Relaxed structures from a DFT study of benzene adsorbed on hydroxylated α-Al2O3(0001), with 15.3 bridging OH per nm²

They can include metastable forms and reference structures, such as a clean host or a free molecule. Learned potentials proposed many of the starting structures, and made any amorphous part.

The free adsorbate (C6H6), relaxed in r2SCAN+rVV10:
12
C6H6
C 0.09 1.385 -0.072
C 1.246 0.614 -0.035
C 1.156 -0.771 0.037
C -0.09 -1.385 0.073
C -1.246 -0.614 0.036
C -1.156 0.771 -0.036
H 0.16 2.465 -0.13
H 2.217 1.093 -0.064
H 2.057 -1.371 0.065
H -0.16 -2.465 0.128
H -2.218 -1.093 0.063
H -2.057 1.371 -0.065

A slab (Al49C6H27O84), relaxed in r2SCAN+rVV10 with the first 35 atoms held:
166
Lattice="12.5758 0 0 -6.2879 10.891 0 0 0 28" pbc="T T F"
Al 0.001 0 5
Al 8.085 1.556 5
Al 3.594 3.112 5
Al -0.897 4.668 5
Al 7.187 6.224 5
Al 2.696 7.78 5
Al -1.796 9.335 5
O 11.002 0.59 5.137
O 1.299 1.069 5.137
O 3.871 1.453 5.137
O 6.511 2.146 5.137
O 9.383 2.625 5.137
O -0.621 3.009 5.137
O 2.019 3.702 5.137
O 4.892 4.181 5.137
O 7.464 4.565 5.137
O -2.472 5.258 5.137
O 0.401 5.737 5.137
O 2.972 6.121 5.137
O 5.612 6.814 5.137
O -4.091 7.293 5.137
O -1.519 7.677 5.137
O 1.121 8.369 5.137
O 3.994 8.848 5.137
O 6.565 9.233 5.137
O -3.37 9.925 5.137
O -0.498 10.404 5.137
O 2.074 10.789 5.137
Al 5.391 1.038 6.002
Al 0.899 2.594 6.002
Al 8.984 4.149 6.002
Al 4.492 5.705 6.002
Al 0.001 7.261 6.002
Al -4.49 8.817 6.002
Al 3.594 10.373 6.002
Al 2.696 0.519 6.282
Al 10.78 2.075 6.282
Al 6.289 3.631 6.282
Al 1.797 5.187 6.282
Al -2.694 6.743 6.282
Al 5.39 8.299 6.282
Al 0.899 9.854 6.282
O 4.275 0.066 7.282
O 6.788 0.559 7.279
O 9.597 0.933 7.279
O -0.215 1.622 7.279
O 2.298 2.115 7.279
O 5.107 2.489 7.28
O 7.868 3.177 7.282
O 10.382 3.67 7.279
O 0.616 4.045 7.28
O 3.377 4.733 7.282
O 5.891 5.226 7.279
O 8.7 5.6 7.28
O -1.115 6.289 7.282
O 1.399 6.782 7.279
O 4.208 7.155 7.279
O 6.97 7.844 7.281
O -3.092 8.338 7.279
O -0.283 8.712 7.28
O 2.477 9.401 7.28
O 4.992 9.894 7.276
O -4.774 10.268 7.279
Al -6.287 10.89 8.149
Al 8.086 1.554 8.152
Al 3.595 3.11 8.152
Al -0.897 4.666 8.151
Al 7.187 6.222 8.152
Al 2.697 7.779 8.151
Al -1.796 9.334 8.152
Al 5.387 1.039 8.612
Al 0.897 2.594 8.611
Al 8.98 4.15 8.612
Al 4.489 5.706 8.612
Al -0.002 7.261 8.611
Al -4.495 8.818 8.612
Al 3.591 10.374 8.611
O 8.358 0.12 9.462
O 11.189 0.482 9.457
O 1.113 0.965 9.466
O 3.869 1.676 9.466
O 6.694 2.033 9.472
O 9.195 2.52 9.467
O -0.622 3.233 9.463
O 2.203 3.589 9.471
O 4.705 4.076 9.468
O 7.462 4.789 9.465
O -2.288 5.145 9.469
O 0.214 5.633 9.468
O 2.971 6.343 9.466
O 5.795 6.701 9.47
O 8.299 7.188 9.466
O -1.521 7.9 9.465
O 1.303 8.256 9.47
O 3.804 8.742 9.462
O 6.563 9.455 9.46
O -3.187 9.813 9.471
O -0.685 10.3 9.468
Al 2.694 0.517 10.389
Al 10.781 2.073 10.382
Al 6.29 3.63 10.387
Al 1.798 5.185 10.386
Al -2.694 6.741 10.386
Al 5.389 8.298 10.392
Al 0.901 9.852 10.384
Al 12.552 0.018 10.718
Al 8.065 1.576 10.727
Al 3.572 3.132 10.724
Al -0.921 4.687 10.723
Al 7.164 6.246 10.723
Al 2.673 7.798 10.722
Al -1.819 9.356 10.723
O 6.944 0.441 11.618
O 9.61 1.096 11.554
O -0.423 1.542 11.626
O 2.449 1.998 11.616
H 0.33 2.157 11.647
O 5.113 2.655 11.57
O 7.662 3.098 11.632
O -2.046 3.555 11.608
O 0.621 4.21 11.57
O 3.171 4.654 11.632
O 6.042 5.11 11.614
O 8.706 5.768 11.569
O -1.32 6.209 11.631
O 1.55 6.664 11.616
O 4.21 7.328 11.577
O 6.761 7.764 11.627
O -2.939 8.221 11.617
O -0.277 8.879 11.57
O 2.272 9.32 11.628
O 5.127 9.784 11.583
H 3.034 9.925 11.641
O -4.771 10.433 11.566
O -2.219 10.877 11.633
H 4.821 0.601 11.651
H 8.418 3.709 11.652
H 3.923 5.27 11.654
H -0.567 6.823 11.651
H 7.503 8.391 11.657
H 7.362 0.14 12.428
H 2.859 1.702 12.432
H -1.657 3.255 12.432
H 6.451 4.817 12.431
H 1.969 6.368 12.427
H -2.523 7.926 12.43
H 9.825 1.255 12.472
H 5.281 2.92 12.474
H 0.786 4.481 12.472
H 8.873 6.037 12.472
H 4.37 7.645 12.468
H -0.114 9.154 12.472
H 5.452 9.545 12.455
H -4.632 10.693 12.476
H 5.47 7.427 14.664
H 3.111 8.208 14.701
C 5.244 8.486 14.715
C 3.925 8.924 14.735
H 7.313 9.067 14.702
C 6.286 9.412 14.739
C 10.971 0.317 14.818
H 0.523 0.606 14.803
C 3.645 10.287 14.785
H 2.615 10.624 14.796
C 6.005 10.771 14.791
H 10.757 1.379 14.862

A slab (Al49C6H27O84), relaxed in r2SCAN+rVV10 with the first 35 atoms held:
166
Lattice="12.5758 0 0 -6.2879 10.891 0 0 0 28" pbc="T T F"
Al 0.001 0 5
Al 8.085 1.556 5
Al 3.594 3.112 5
Al -0.897 4.668 5
Al 7.187 6.224 5
Al 2.696 7.78 5
Al -1.796 9.335 5
O 11.002 0.59 5.137
O 1.299 1.069 5.137
O 3.871 1.453 5.137
O 6.511 2.146 5.137
O 9.383 2.625 5.137
O -0.621 3.009 5.137
O 2.019 3.702 5.137
O 4.892 4.181 5.137
O 7.464 4.565 5.137
O -2.472 5.258 5.137
O 0.401 5.737 5.137
O 2.972 6.121 5.137
O 5.612 6.814 5.137
O -4.091 7.293 5.137
O -1.519 7.677 5.137
O 1.121 8.369 5.137
O 3.994 8.848 5.137
O 6.565 9.233 5.137
O -3.37 9.925 5.137
O -0.498 10.404 5.137
O 2.074 10.789 5.137
Al 5.391 1.038 6.002
Al 0.899 2.594 6.002
Al 8.984 4.149 6.002
Al 4.492 5.705 6.002
Al 0.001 7.261 6.002
Al -4.49 8.817 6.002
Al 3.594 10.373 6.002
Al 2.696 0.519 6.281
Al 10.78 2.075 6.281
Al 6.289 3.631 6.281
Al 1.797 5.187 6.281
Al -2.694 6.742 6.281
Al 5.391 8.299 6.281
Al 0.898 9.854 6.281
O 4.275 0.065 7.28
O 6.789 0.559 7.278
O 9.597 0.933 7.279
O -0.217 1.621 7.279
O 2.297 2.115 7.276
O 5.107 2.489 7.279
O 7.868 3.177 7.282
O 10.381 3.671 7.278
O 0.614 4.045 7.278
O 3.378 4.734 7.279
O 5.891 5.227 7.279
O 8.7 5.6 7.28
O -1.115 6.288 7.281
O 1.399 6.782 7.279
O 4.209 7.157 7.28
O 6.97 7.844 7.281
O -3.092 8.338 7.279
O -0.283 8.712 7.279
O 2.478 9.4 7.281
O 4.992 9.894 7.278
O -4.775 10.267 7.279
Al 3.594 3.11 8.149
Al 0.002 -0.001 8.15
Al 8.085 1.554 8.151
Al -0.897 4.665 8.152
Al 7.188 6.222 8.152
Al 2.696 7.778 8.151
Al -1.795 9.334 8.151
Al 5.386 1.038 8.612
Al 0.896 2.594 8.611
Al 8.98 4.15 8.612
Al 4.489 5.705 8.611
Al -0.003 7.261 8.611
Al -4.494 8.817 8.611
Al 3.591 10.373 8.611
O 8.36 0.121 9.464
O 11.184 0.476 9.468
O 1.109 0.962 9.461
O 3.867 1.676 9.46
O 6.693 2.033 9.47
O 9.196 2.521 9.467
O -0.625 3.232 9.46
O 2.205 3.593 9.458
O 4.706 4.077 9.466
O 7.461 4.788 9.466
O -2.289 5.144 9.471
O 0.212 5.631 9.466
O 2.971 6.344 9.463
O 5.796 6.7 9.47
O 8.298 7.188 9.467
O -1.52 7.9 9.464
O 1.304 8.257 9.468
O 3.806 8.744 9.467
O 6.563 9.454 9.464
O -3.188 9.812 9.469
O -0.684 10.299 9.465
Al 2.694 0.517 10.392
Al 10.781 2.073 10.383
Al 6.287 3.629 10.388
Al 1.798 5.184 10.382
Al -2.693 6.741 10.386
Al 5.39 8.296 10.385
Al 0.899 9.853 10.384
Al 12.554 0.018 10.72
Al 8.062 1.576 10.722
Al 3.567 3.128 10.718
Al -0.919 4.688 10.725
Al 7.164 6.243 10.723
Al 2.672 7.798 10.722
Al -1.819 9.357 10.721
O 6.942 0.441 11.615
O 9.604 1.099 11.569
O -0.423 1.54 11.626
O 2.432 2.002 11.584
H 0.339 2.144 11.641
O 5.109 2.654 11.566
O 7.662 3.097 11.631
O -2.04 3.552 11.616
H 8.415 3.712 11.649
O 0.626 4.207 11.553
O 3.169 4.652 11.627
O 6.042 5.109 11.616
H 3.923 5.266 11.648
O 8.706 5.766 11.569
O -1.32 6.209 11.63
O 1.546 6.666 11.606
H -0.564 6.82 11.648
O 4.213 7.321 11.569
O 6.765 7.766 11.631
O -2.94 8.221 11.614
O -0.277 8.879 11.568
O 2.273 9.32 11.63
O 5.143 9.776 11.614
H 3.028 9.933 11.648
O -4.772 10.438 11.575
O -2.22 10.875 11.624
H 4.81 0.611 11.654
H 7.516 8.383 11.651
H 7.359 0.145 12.429
H -1.621 3.255 12.427
H 6.453 4.813 12.431
H 1.936 6.368 12.431
H -2.527 7.925 12.428
H 5.561 9.481 12.427
H 9.767 1.374 12.47
H 2.762 1.762 12.455
H 5.248 2.918 12.475
H 0.84 4.371 12.471
H 8.872 6.033 12.473
H 4.375 7.596 12.471
H -0.111 9.15 12.47
H -4.617 10.752 12.468
C 2.798 0.662 14.722
H 4.709 1.642 14.69
C 3.634 1.777 14.735
H -3.063 10.56 14.656
C 1.418 0.83 14.763
C 0.872 2.109 14.814
H -0.204 2.234 14.832
C 3.089 3.054 14.79
C 1.707 3.219 14.832
H 3.735 3.924 14.783
H -5.523 10.855 14.751
H 1.284 4.216 14.882

A slab (Al49C6H27O84), relaxed in r2SCAN+rVV10 with the first 35 atoms held:
166
Lattice="12.5758 0 0 -6.2879 10.891 0 0 0 28" pbc="T T F"
Al 0.001 0 5
Al 8.085 1.556 5
Al 3.594 3.112 5
Al -0.897 4.668 5
Al 7.187 6.224 5
Al 2.696 7.78 5
Al -1.796 9.335 5
O 11.002 0.59 5.137
O 1.299 1.069 5.137
O 3.871 1.453 5.137
O 6.511 2.146 5.137
O 9.383 2.625 5.137
O -0.621 3.009 5.137
O 2.019 3.702 5.137
O 4.892 4.181 5.137
O 7.464 4.565 5.137
O -2.472 5.258 5.137
O 0.401 5.737 5.137
O 2.972 6.121 5.137
O 5.612 6.814 5.137
O -4.091 7.293 5.137
O -1.519 7.677 5.137
O 1.121 8.369 5.137
O 3.994 8.848 5.137
O 6.565 9.233 5.137
O -3.37 9.925 5.137
O -0.498 10.404 5.137
O 2.074 10.789 5.137
Al 5.391 1.038 6.002
Al 0.899 2.594 6.002
Al 8.984 4.149 6.002
Al 4.492 5.705 6.002
Al 0.001 7.261 6.002
Al -4.49 8.817 6.002
Al 3.594 10.373 6.002
Al 2.696 0.519 6.281
Al 10.78 2.075 6.28
Al 6.289 3.631 6.281
Al 1.797 5.187 6.281
Al -2.694 6.743 6.281
Al 5.39 8.298 6.281
Al 0.899 9.854 6.281
O 4.275 0.066 7.282
O 6.788 0.56 7.279
O 9.597 0.933 7.278
O -0.216 1.622 7.277
O 2.298 2.116 7.277
O 5.107 2.489 7.28
O 7.868 3.178 7.281
O 10.381 3.672 7.277
O 0.616 4.046 7.278
O 3.377 4.734 7.281
O 5.891 5.227 7.279
O 8.699 5.601 7.279
O -1.115 6.289 7.281
O 1.399 6.783 7.279
O 4.208 7.156 7.28
O 6.97 7.845 7.281
O -3.092 8.339 7.279
O -0.283 8.713 7.28
O 2.478 9.4 7.281
O 4.992 9.893 7.276
O -4.774 10.267 7.278
Al 0.001 0 8.147
Al 8.086 1.555 8.152
Al 3.594 3.111 8.151
Al -0.897 4.666 8.151
Al 7.188 6.223 8.151
Al 2.696 7.778 8.151
Al -1.795 9.335 8.152
Al 5.387 1.039 8.613
Al 0.896 2.595 8.61
Al 8.98 4.151 8.611
Al 4.489 5.706 8.612
Al -0.003 7.262 8.612
Al -4.494 8.818 8.612
Al 3.59 10.373 8.61
O 8.36 0.12 9.464
O 11.186 0.477 9.457
O 1.114 0.964 9.459
O 3.869 1.677 9.465
O 6.695 2.034 9.471
O 9.195 2.52 9.464
O -0.625 3.235 9.455
O 2.205 3.591 9.467
O 4.706 4.077 9.468
O 7.462 4.789 9.465
O -2.29 5.147 9.468
O 0.213 5.633 9.467
O 2.97 6.344 9.465
O 5.796 6.702 9.47
O 8.298 7.189 9.467
O -1.521 7.901 9.465
O 1.304 8.258 9.47
O 3.806 8.744 9.467
O 6.564 9.455 9.463
O -3.189 9.814 9.472
O -0.685 10.301 9.468
Al 2.693 0.518 10.388
Al 10.781 2.074 10.379
Al 6.291 3.63 10.387
Al 1.796 5.186 10.386
Al -2.693 6.742 10.387
Al 5.39 8.298 10.388
Al 0.899 9.854 10.386
Al 12.552 0.021 10.712
Al 8.067 1.577 10.727
Al 3.572 3.133 10.721
Al -0.924 4.685 10.723
Al 7.164 6.246 10.723
Al 2.672 7.8 10.723
Al -1.82 9.358 10.724
O 6.942 0.444 11.614
H 4.82 0.604 11.649
O 9.61 1.096 11.561
O -0.425 1.543 11.604
O 2.447 2.002 11.61
H 0.325 2.16 11.645
O 5.113 2.656 11.57
O 7.665 3.099 11.632
O -2.046 3.552 11.604
O 0.623 4.208 11.555
O 3.169 4.652 11.633
O 6.042 5.111 11.613
O 8.705 5.769 11.571
O -1.321 6.207 11.633
O 1.547 6.667 11.611
O 4.214 7.322 11.57
O 6.763 7.767 11.632
O -2.942 8.223 11.613
O -0.278 8.881 11.57
O 2.274 9.322 11.632
O 5.137 9.781 11.605
H 3.027 9.937 11.644
O -4.777 10.443 11.576
O -2.22 10.879 11.632
H 8.423 3.708 11.65
H 3.921 5.268 11.654
H -0.564 6.818 11.651
H 7.513 8.384 11.657
H 7.349 0.152 12.434
H 2.845 1.71 12.433
H -1.661 3.254 12.433
H 6.45 4.821 12.433
H 1.943 6.372 12.434
H -2.537 7.935 12.435
H 5.539 9.515 12.435
H 9.827 1.326 12.465
H 5.279 2.924 12.473
H 0.792 4.416 12.473
H 8.869 6.043 12.473
H 4.382 7.591 12.472
H -0.113 9.15 12.473
H -4.662 10.767 12.47
C 0.627 2.581 14.706
C -0.685 3.04 14.708
H 1.451 3.285 14.663
H -0.89 4.105 14.67
H 10.274 0.058 14.833
C -0.168 0.309 14.808
C 11.095 0.766 14.802
H 1.909 0.859 14.781
C 0.884 1.216 14.762
C 10.836 2.132 14.757
H 9.812 2.493 14.76
H 6.325 10.136 14.855

A slab (Al49C6H27O84), relaxed in r2SCAN+rVV10 with the first 35 atoms held:
166
Lattice="12.5758 0 0 -6.2879 10.891 0 0 0 28" pbc="T T F"
Al 0.001 0 5
Al 8.085 1.556 5
Al 3.594 3.112 5
Al -0.897 4.668 5
Al 7.187 6.224 5
Al 2.696 7.78 5
Al -1.796 9.335 5
O 11.002 0.59 5.137
O 1.299 1.069 5.137
O 3.871 1.453 5.137
O 6.511 2.146 5.137
O 9.383 2.625 5.137
O -0.621 3.009 5.137
O 2.019 3.702 5.137
O 4.892 4.181 5.137
O 7.464 4.565 5.137
O -2.472 5.258 5.137
O 0.401 5.737 5.137
O 2.972 6.121 5.137
O 5.612 6.814 5.137
O -4.091 7.293 5.137
O -1.519 7.677 5.137
O 1.121 8.369 5.137
O 3.994 8.848 5.137
O 6.565 9.233 5.137
O -3.37 9.925 5.137
O -0.498 10.404 5.137
O 2.074 10.789 5.137
Al 5.391 1.038 6.002
Al 0.899 2.594 6.002
Al 8.984 4.149 6.002
Al 4.492 5.705 6.002
Al 0.001 7.261 6.002
Al -4.49 8.817 6.002
Al 3.594 10.373 6.002
Al 2.695 0.519 6.28
Al 10.78 2.075 6.281
Al 6.289 3.631 6.281
Al 1.797 5.187 6.281
Al -2.694 6.742 6.28
Al 5.39 8.299 6.281
Al 0.899 9.854 6.28
O 4.276 0.066 7.278
O 6.79 0.56 7.277
O 9.598 0.933 7.28
O -0.217 1.621 7.281
O 2.296 2.116 7.277
O 5.107 2.49 7.278
O 7.869 3.177 7.282
O 10.382 3.671 7.279
O 0.614 4.045 7.279
O 3.377 4.733 7.281
O 5.89 5.227 7.279
O 8.699 5.6 7.28
O -1.114 6.288 7.281
O 1.399 6.783 7.279
O 4.208 7.156 7.28
O 6.97 7.844 7.281
O -3.093 8.336 7.275
O -0.283 8.711 7.278
O 2.478 9.4 7.282
O 4.991 9.894 7.279
O -4.776 10.268 7.277
Al -1.796 9.334 8.146
Al 8.086 1.554 8.151
Al 3.595 3.11 8.151
Al -0.897 4.666 8.151
Al 7.188 6.221 8.152
Al 2.696 7.778 8.152
Al -6.287 10.89 8.152
Al 5.387 1.038 8.61
Al 0.896 2.594 8.611
Al 8.98 4.149 8.612
Al 4.488 5.705 8.612
Al -0.003 7.261 8.611
Al -4.495 8.816 8.61
Al 3.591 10.374 8.613
O 8.36 0.12 9.466
O 11.185 0.477 9.472
O 1.11 0.963 9.464
O 3.867 1.678 9.456
O 6.696 2.033 9.468
O 9.197 2.521 9.469
O -0.622 3.233 9.465
O 2.202 3.59 9.469
O 4.704 4.076 9.468
O 7.461 4.787 9.465
O -2.289 5.145 9.47
O 0.213 5.632 9.468
O 2.97 6.344 9.466
O 5.795 6.7 9.47
O 8.297 7.186 9.466
O -1.521 7.898 9.462
O 1.302 8.256 9.472
O 3.806 8.744 9.468
O 6.562 9.454 9.463
O -3.186 9.812 9.456
O -0.682 10.298 9.46
Al 2.696 0.516 10.379
Al 10.782 2.073 10.387
Al 6.287 3.628 10.386
Al 1.798 5.184 10.387
Al -2.695 6.741 10.387
Al 5.39 8.297 10.386
Al 0.896 9.852 10.389
Al 12.558 0.02 10.727
Al 8.063 1.575 10.723
Al 3.568 3.127 10.724
Al -0.921 4.689 10.723
Al 7.163 6.242 10.723
Al 2.671 7.8 10.724
Al -1.821 9.355 10.711
O 6.938 0.443 11.613
H 4.813 0.602 11.648
O 9.605 1.099 11.57
O -0.42 1.542 11.632
O 2.444 1.995 11.604
O 5.114 2.65 11.559
O 7.661 3.095 11.634
O -2.042 3.554 11.614
O 0.62 4.213 11.572
O 3.171 4.65 11.633
O 6.039 5.109 11.612
O 8.705 5.765 11.569
O -1.323 6.21 11.632
O 1.55 6.665 11.614
O 4.214 7.324 11.57
O 6.765 7.765 11.631
O -2.95 8.224 11.6
H 7.519 8.38 11.64
O -0.286 8.884 11.575
O 2.271 9.322 11.632
O 5.145 9.777 11.615
H 3.024 9.937 11.649
O -4.763 10.429 11.558
O -2.223 10.875 11.604
H 0.338 2.151 11.651
H 8.414 3.71 11.653
H 3.926 5.262 11.651
H -0.574 6.83 11.657
H 7.339 0.147 12.434
H 2.824 1.694 12.435
H -1.633 3.263 12.432
H 6.437 4.816 12.434
H 1.956 6.378 12.435
H -2.557 7.965 12.437
H 5.553 9.485 12.433
H 9.771 1.366 12.473
H 5.284 2.87 12.474
H 0.781 4.49 12.473
H 8.878 6.028 12.472
H 4.378 7.593 12.473
H -0.172 9.203 12.471
H -4.537 10.642 12.464
C 5.135 0.809 14.721
C 3.857 1.355 14.718
H 6.004 1.456 14.688
H 3.724 2.432 14.694
C 2.742 0.52 14.751
H 1.746 0.949 14.752
H -1.968 8.409 14.836
H -4.246 9.378 14.8
C -2.1 9.485 14.795
H 0.011 9.896 14.788
C -3.38 10.03 14.783
C -0.988 10.319 14.765
